Relaxed structures from a DFT study of TiCl4 adsorbed on fluorinated monoclinic ZrO2(-111), with 18.0 F per nm²

They can include metastable forms and reference structures, such as a clean host or a free molecule. Learned potentials proposed many of the starting structures, and made any amorphous part.

A slab (Cl4F48O48TiZr36), relaxed in r2SCAN+rVV10 with the first 48 atoms held:
137
Lattice="11.9703 0 0 -4.9808 11.1149 0 0 0 32" pbc="T T F"
F 9.416 1.998 5.005
F 3.769 5.708 5.004
F -1.879 9.416 5
F 6.556 1.361 5.582
F 0.907 5.067 5.582
F 7.224 8.771 5.582
F 2.499 2.95 5.812
F 8.819 6.657 5.812
F 3.168 10.36 5.813
F -0.054 2.424 5.918
F 6.268 6.127 5.92
F 0.618 9.832 5.919
F 1.662 0.015 6.116
F 7.983 3.722 6.116
F 2.332 7.427 6.116
F 10.669 0.321 6.457
F 5.018 4.027 6.457
F -0.633 7.733 6.457
Zr 9.733 2.516 6.792
Zr 4.082 6.221 6.792
Zr -1.568 9.925 6.79
O 4.276 0.652 6.855
O -1.375 4.358 6.854
O 4.945 8.062 6.856
Zr 6.382 0.217 7.083
Zr 0.731 3.923 7.081
Zr 7.05 7.628 7.082
Zr 3.832 2.529 7.253
Zr -1.818 6.235 7.253
Zr 4.502 9.94 7.253
F 8.421 0.907 7.529
F 2.77 4.612 7.528
F -2.88 8.319 7.529
Zr 0.495 0.382 7.725
Zr 6.815 4.087 7.724
Zr 1.165 7.793 7.724
F 1.828 2.098 7.913
F 8.149 5.802 7.914
F 2.499 9.507 7.915
O 5.924 2.207 7.965
O 0.273 5.912 7.965
O 6.593 9.617 7.966
O -0.662 2.122 8.224
O 5.658 5.827 8.225
O 0.008 9.533 8.225
O 8.57 3.279 8.473
O 2.92 6.984 8.473
O -2.73 10.69 8.473
O 3.859 2.978 9.19
O -1.809 6.658 9.225
O 4.524 10.354 9.208
O 6.652 0.253 9.521
O 1.002 3.967 9.546
O 7.349 7.652 9.565
O 0.222 0.264 9.84
O 6.547 4.003 9.846
O 0.893 7.707 9.842
Zr 5.525 2.037 10.164
Zr -0.115 5.749 10.188
Zr 6.229 9.429 10.157
O 4.225 0.459 10.264
Zr -0.284 2.367 10.301
O -1.4 4.156 10.333
O 4.918 7.889 10.328
Zr 0.383 9.788 10.326
Zr 6.062 6.083 10.352
O 9.699 1.733 10.503
Zr 8.6 3.538 10.53
O 4.096 5.465 10.541
Zr 2.962 7.257 10.524
Zr -2.685 10.934 10.515
O -1.578 9.136 10.57
Zr 8.441 0.179 10.739
Zr 2.809 3.89 10.741
Zr -2.817 7.521 10.846
O 1.771 1.891 10.978
O 2.45 9.328 11.019
O 8.111 5.576 11.104
O 7.299 1.957 11.384
O 1.711 5.707 11.39
O -3.974 9.345 11.452
O 4.42 2.878 11.708
O 5.201 10.394 11.725
O -1.183 6.585 11.754
O -0.325 2.471 12.37
O 6.18 6.515 12.394
O 0.471 10.232 12.373
O 2.559 0.044 12.649
O 8.937 3.668 12.639
O 3.27 7.535 12.688
O 2.31 3.679 12.813
O 8.076 0.018 12.901
F 6.378 3.837 13.008
F 0.833 7.583 12.98
Zr 1.474 1.813 13.057
O -3.24 7.334 13.066
Zr 2.141 9.297 13.105
Zr 7.828 5.45 13.223
F 0.173 0.054 13.43
F 0.027 4.917 13.381
F 5.519 1.436 13.523
O 4.172 5.347 13.464
F 6.198 8.865 13.527
O -1.481 8.992 13.649
Zr -3.512 9.356 13.6
Zr 7.617 2.068 13.652
Zr 2.1 5.698 13.662
Zr 5.072 10.816 13.726
Zr 4.338 3.418 13.77
Zr -1.035 7.065 13.917
O 9.662 1.613 14.033
Zr 4.961 7.142 14.018
Zr -1.362 3.388 14.059
Zr -0.729 10.851 14.132
F -2.241 5.378 14.274
F 3.186 1.767 14.392
F 3.865 9.259 14.426
F 0.473 2.447 14.722
F 0.961 9.553 14.742
F 8.048 3.702 14.842
F 6.562 5.929 14.762
F 0.666 6.439 15.041
F -2.717 10.642 15.026
F 2.64 4.314 15.085
F 3.132 6.897 15.076
F 7.378 1.022 15.233
F 5.418 3.289 15.342
F 7.827 8.549 15.349
F -1.699 7.38 15.673
F 4.635 0.215 15.907
F -1.345 3.648 15.926
F 5.447 7.812 15.88
Cl 5.895 10.768 16.067
Ti 6.867 8.497 17.212
Cl 7.625 6.503 17.639
Cl -3.528 9.757 18.041
Cl 5.307 8.725 18.718

A slab (Cl4F48O48TiZr36), relaxed in r2SCAN+rVV10 with the first 48 atoms held:
137
Lattice="11.9703 0 0 -4.9808 11.1149 0 0 0 32" pbc="T T F"
F 9.416 1.998 5.005
F 3.769 5.708 5.004
F -1.879 9.416 5
F 6.556 1.361 5.582
F 0.907 5.067 5.582
F 7.224 8.771 5.582
F 2.499 2.95 5.812
F 8.819 6.657 5.812
F 3.168 10.36 5.813
F -0.054 2.424 5.918
F 6.268 6.127 5.92
F 0.618 9.832 5.919
F 1.662 0.015 6.116
F 7.983 3.722 6.116
F 2.332 7.427 6.116
F 10.669 0.321 6.457
F 5.018 4.027 6.457
F -0.633 7.733 6.457
Zr 9.733 2.516 6.792
Zr 4.082 6.221 6.792
Zr -1.568 9.925 6.79
O 4.276 0.652 6.855
O -1.375 4.358 6.854
O 4.945 8.062 6.856
Zr 6.382 0.217 7.083
Zr 0.731 3.923 7.081
Zr 7.05 7.628 7.082
Zr 3.832 2.529 7.253
Zr -1.818 6.235 7.253
Zr 4.502 9.94 7.253
F 8.421 0.907 7.529
F 2.77 4.612 7.528
F -2.88 8.319 7.529
Zr 0.495 0.382 7.725
Zr 6.815 4.087 7.724
Zr 1.165 7.793 7.724
F 1.828 2.098 7.913
F 8.149 5.802 7.914
F 2.499 9.507 7.915
O 5.924 2.207 7.965
O 0.273 5.912 7.965
O 6.593 9.617 7.966
O -0.662 2.122 8.224
O 5.658 5.827 8.225
O 0.008 9.533 8.225
O 8.57 3.279 8.473
O 2.92 6.984 8.473
O -2.73 10.69 8.473
O 3.851 2.963 9.2
O -1.798 6.671 9.198
O 4.522 10.374 9.201
O 6.659 0.244 9.518
O 1.004 3.946 9.513
O 7.324 7.653 9.512
O 0.223 0.289 9.84
O 6.544 3.991 9.84
O 0.893 7.698 9.839
Zr 5.556 2.02 10.127
Zr -0.093 5.725 10.126
Zr 6.228 9.429 10.128
O 4.252 0.462 10.31
Zr -0.284 2.362 10.339
O -1.401 4.167 10.309
Zr 6.034 6.067 10.335
O 4.921 7.871 10.313
Zr 0.387 9.772 10.338
Zr 8.608 3.542 10.543
Zr 2.955 7.244 10.544
Zr -2.694 10.952 10.545
O 9.721 1.736 10.566
O 4.069 5.44 10.56
O -1.579 9.148 10.564
Zr -2.88 7.59 10.747
Zr 8.422 0.174 10.754
Zr 2.768 3.883 10.751
O 1.78 1.908 11.035
O 8.097 5.615 11.028
O 2.449 9.313 11.034
O 7.323 1.958 11.379
O 1.668 5.662 11.368
O -3.98 9.37 11.366
O 4.478 2.938 11.684
O -1.175 6.638 11.682
O 5.146 10.339 11.691
O -0.246 2.636 12.404
O 6.056 6.312 12.403
O 0.417 10.03 12.402
O 2.667 0.087 12.658
O 8.978 3.797 12.661
O 3.334 7.487 12.66
O 2.402 3.694 12.905
O -3.252 7.398 12.896
O 3.066 11.091 12.899
F 0.179 0.107 12.957
F 6.502 3.802 12.973
F 0.846 7.504 12.969
Zr 1.51 1.821 13.147
Zr 7.826 5.531 13.138
Zr 2.179 9.223 13.147
F 5.55 1.277 13.35
F 6.224 8.668 13.343
F -0.103 4.984 13.358
Zr 4.496 3.364 13.63
Zr -1.16 7.065 13.628
Zr 5.171 10.768 13.634
Zr 7.603 1.971 13.766
Zr 1.943 5.677 13.801
Zr -3.704 9.38 13.8
O 9.703 1.54 13.939
O 4.049 5.242 14.026
O -1.595 8.948 14.004
Zr -1.415 3.384 14.104
Zr 4.904 7.086 14.104
Zr -0.743 10.793 14.1
F 3.298 1.878 14.433
F -2.361 5.578 14.431
F 3.974 9.279 14.428
F 0.997 9.573 14.75
F 0.328 2.158 14.758
F 6.664 5.882 14.757
F 8.424 3.41 14.987
F 2.741 7.164 14.975
F 6.566 10.308 15.033
F -2.885 10.86 14.977
F 5.842 2.937 15.063
F 0.185 6.646 15.067
F 7.422 0.797 15.261
F 1.771 4.518 15.292
F 8.124 8.206 15.285
F 4.583 0.203 15.883
F -1.062 3.925 15.877
F 5.234 7.608 15.888
Cl 9.991 0.859 17.131
Cl 2.449 9.5 17.544
Ti 8.182 0.296 18.247
Cl 6.677 1.853 18.175
Cl 8.769 0.049 20.318

A slab (F48O48Zr36), relaxed in r2SCAN+rVV10 with the first 48 atoms held:
132
Lattice="11.9703 0 0 -4.9808 11.1149 0 0 0 28" pbc="T T F"
F 9.416 1.998 5.005
F 3.769 5.708 5.004
F -1.879 9.416 5
F 6.556 1.361 5.582
F 0.907 5.067 5.582
F 7.224 8.771 5.582
F 2.499 2.95 5.812
F 8.819 6.657 5.812
F 3.168 10.36 5.813
F -0.054 2.424 5.918
F 6.268 6.127 5.92
F 0.618 9.832 5.919
F 1.662 0.015 6.116
F 7.983 3.722 6.116
F 2.332 7.427 6.116
F 10.669 0.321 6.457
F 5.018 4.027 6.457
F -0.633 7.733 6.457
Zr 9.733 2.516 6.792
Zr 4.082 6.221 6.792
Zr -1.568 9.925 6.79
O 4.276 0.652 6.855
O -1.375 4.358 6.854
O 4.945 8.062 6.856
Zr 6.382 0.217 7.083
Zr 0.731 3.923 7.081
Zr 7.05 7.628 7.082
Zr 3.832 2.529 7.253
Zr -1.818 6.235 7.253
Zr 4.502 9.94 7.253
F 8.421 0.907 7.529
F 2.77 4.612 7.528
F -2.88 8.319 7.529
Zr 0.495 0.382 7.725
Zr 6.815 4.087 7.724
Zr 1.165 7.793 7.724
F 1.828 2.098 7.913
F 8.149 5.802 7.914
F 2.499 9.507 7.915
O 5.924 2.207 7.965
O 0.273 5.912 7.965
O 6.593 9.617 7.966
O -0.662 2.122 8.224
O 5.658 5.827 8.225
O 0.008 9.533 8.225
O 8.57 3.279 8.473
O 2.92 6.984 8.473
O -2.73 10.69 8.473
O 3.844 2.976 9.193
O -1.81 6.635 9.234
O 4.524 10.341 9.194
O 6.622 0.255 9.486
O 0.997 3.967 9.564
O 7.366 7.635 9.554
O 0.223 0.259 9.828
O 6.542 4.005 9.844
O 0.89 7.698 9.848
Zr 6.26 9.404 10.114
Zr 5.502 2.043 10.159
Zr -0.111 5.748 10.196
O 4.215 0.456 10.31
Zr -0.301 2.352 10.309
O 4.939 7.891 10.306
Zr 0.371 9.778 10.334
O -1.389 4.14 10.398
Zr 6.061 6.072 10.365
O 9.672 1.726 10.455
Zr 8.593 3.529 10.531
O 4.092 5.47 10.544
Zr 2.974 7.274 10.538
Zr -2.699 10.925 10.53
O -1.591 9.132 10.568
Zr 8.392 0.182 10.664
Zr 2.802 3.895 10.757
Zr -2.824 7.515 10.859
O 1.752 1.89 10.993
O 2.429 9.348 10.992
O 8.128 5.556 11.113
O 7.271 1.956 11.357
O 1.725 5.717 11.429
O -4.001 9.335 11.454
O 5.244 10.473 11.646
O 4.417 2.906 11.706
O -1.16 6.608 11.755
O -0.406 2.251 12.401
O 6.177 6.451 12.403
O 0.489 10.203 12.39
O 3.396 7.697 12.627
O 2.491 0.029 12.679
O 8.919 3.583 12.654
O 8.1 0.029 12.811
O 2.285 3.632 12.827
F 6.364 3.805 13.047
Zr 1.44 1.773 13.073
O -3.238 7.301 13.064
F 0.882 7.528 13.08
Zr 2.16 9.287 13.136
Zr 7.805 5.425 13.235
F -0.027 4.787 13.279
F 5.494 1.432 13.488
O 4.079 5.346 13.518
F 6.092 8.869 13.466
Zr 5.082 10.795 13.541
Zr 7.601 2.02 13.642
O -1.453 8.973 13.623
Zr 1.995 5.61 13.706
Zr -3.501 9.307 13.678
F 0.162 0.01 13.83
Zr 4.313 3.405 13.772
Zr -1.079 7.046 13.902
Zr -1.408 3.32 14.1
Zr 4.921 7.131 14.059
O 9.654 1.514 14.181
Zr -0.709 10.831 14.158
F -2.251 5.324 14.26
F 3.177 1.749 14.399
F 3.862 9.467 14.521
F 0.471 2.493 14.737
F 6.598 5.922 14.781
F 0.957 9.525 14.764
F 8.058 3.611 14.866
F 2.88 7.037 14.928
F 2.553 4.289 15.135
F 0.491 6.236 15.065
F -2.588 10.576 15.099
F 7.303 0.921 15.175
F 7.696 8.693 15.293
F 5.369 3.274 15.357
F -1.84 7.383 15.618
F 5.187 7.685 15.849
F 4.717 0.259 15.901
F -1.383 3.619 15.959
